Triclinic Cu2TeI3Br3 from first principles

Cu2TeI3Br3 was derived from Cu2TeBr6 (R-3; itself a constructed crystal) by replacing 50% of the Br by I in an ordered pattern.

Method
The geometry is from r2SCAN+D3(BJ) (our DFT code, 500 eV cutoff). Values from the hybrid HSE06+D3(BJ) (our DFT code) and rVV10 (our DFT code) follow a separate relaxation.

Computing times, on virtual CPUs of a shared AMD EPYC server
Method | k-points | One run
r2SCAN+D3(BJ) (our DFT code) | 4×4×4 | 2.7 min on 1 CPU
r2SCAN+D3(BJ) (GPAW) | 4×4×4 | not given
rVV10 (our DFT code) | 4×4×4 | 2.4 min on 1 CPU
r2SCAN+rVV10 (our DFT code) | 4×4×4 | 96 s on 2 CPUs
DD-RSH-CAM (VASP) | 2×2×2 | not given
HSE06+D3(BJ) (our DFT code) | 3×3×3 | 2.1 min on 2 CPUs
One run is the wall time to compute the 9-atom cell from scratch, at fixed geometry with those k-points, plus any analysis of its bands, orbitals and charges, which differs between methods. One run of DD-RSH-CAM (VASP) leaves out the run for its permittivity. Semilocal runs correct the energies, forces and stresses of HSE06+D3(BJ) (our DFT code) for a coarse k-mesh, and a single run's time leaves them out.

Spin-orbit coupling is left out of the properties listed below, though the crystal holds I and Te. The formation energy's elemental references include the Br2 molecule and the I2 molecule. HSE06+D3(BJ) (our DFT code): In tests on layered crystals, this functional made a layer's own lattice about 1% too small, and put the layers about 3% too close. The HSE06+D3(BJ) k-mesh is coarse, which can put its gap about 0.05 eV off. A review of the runs doubts the band gap, volume per atom and formation energy from HSE06+D3(BJ) (our DFT code), as this method may have relaxed the cell to another structure than the given one.

Structure
The crystal is triclinic, P1 (No. 1), with a = 6.939 Å, b = 7.100 Å, c = 7.751 Å, α = 63.3°, β = 64.0°, γ = 60.9°. Its sites are Cu (0.272, 0.252, 0.225), (0.711, 0.746, 0.782); I (0.733, 0.411, 0.735), (0.278, 0.583, 0.257), (0.084, 0.751, 0.747); Br (0.397, 0.090, 0.761), (0.598, 0.916, 0.250), (0.929, 0.250, 0.240); Te (0.998, 0.002, 0.003).

Stability
At 0 K, r2SCAN+D3(BJ) finds no imaginary vibration at the zone centre. Its r2SCAN+D3(BJ) energy of mixing from Cu2TeBr6 and Cu2TeI6 in the R-3 structure is +5 meV/atom.

Properties
Property | r2SCAN+D3(BJ) | HSE06+D3(BJ) | rVV10
Band gap (eV) | 1.28 | 1.84 | 0.89
Formation energy (eV/atom) | −0.448 | −0.505 | −0.510
Volume per atom (Å³) | 31.79 | 29.58 | 32.21
Bulk modulus (GPa) | n/a | 20 | 19

In r2SCAN+D3(BJ) the gap is nearly direct; the valence edge is mainly Cu d and I p; the conduction edge is mainly Te p and I p. VdW-DF2 in the program VASP disagrees on the volume per atom, giving 36.28 Å³. Local-orbital LDA in the program SIESTA has no result, as its relaxation didn't settle in 14 steps.